Relaxed crystal structures

ZnV2O6 (C2/m), relaxed in r2SCANh:
{"group": "C2/m", "cell": {"a": 9.24, "b": 3.474, "c": 6.648, "beta": 109.35}, "sites": [["Zn", "2a", 0, 0, 0], ["V", "4i", 0.8001, 0, 0.3361], ["O", "4i", 0.653, 0, 0.1123], ["O", "4i", 0.9577, 0, 0.2695], ["O", "4i", 0.6976, 0, 0.5709]]}

BiVO4 (I41/amd), relaxed in r2SCANh:
{"group": "I4_1/amd", "origin": 2, "cell": {"a": 7.285, "c": 6.423}, "sites": [["Bi", "4a", 0, 0.75, 0.125], ["V", "4b", 0, 0.25, 0.375], ["O", "16h", 0, 0.4307, 0.2062]]}

PbV2O6 (C2/m), relaxed in r2SCANh:
{"group": "C2/m", "cell": {"a": 10.4, "b": 3.675, "c": 7.346, "beta": 102.52}, "sites": [["Pb", "2a", 0, 0, 0], ["V", "4i", 0.7663, 0, 0.3387], ["O", "4i", 0.6514, 0, 0.1392], ["O", "4i", 0.9098, 0, 0.2891], ["O", "4i", 0.7541, 0, 0.6007]]}

HgV2O6 (C2/m), relaxed in r2SCANh:
{"group": "C2/m", "cell": {"a": 9.967, "b": 3.623, "c": 6.88, "beta": 100.16}, "sites": [["Hg", "2a", 0, 0, 0], ["V", "4i", 0.7883, 0, 0.3361], ["O", "4i", 0.675, 0, 0.1375], ["O", "4i", 0.9442, 0, 0.2733], ["O", "4i", 0.7172, 0, 0.5863]]}

CdV2O6 (C2/m), relaxed in r2SCANh:
{"group": "C2/m", "cell": {"a": 9.362, "b": 3.529, "c": 6.974, "beta": 111.88}, "sites": [["Cd", "2a", 0, 0, 0], ["V", "4i", 0.8113, 0, 0.3578], ["O", "4i", 0.6657, 0, 0.1298], ["O", "4i", 0.9677, 0, 0.301], ["O", "4i", 0.6964, 0, 0.5652]]}
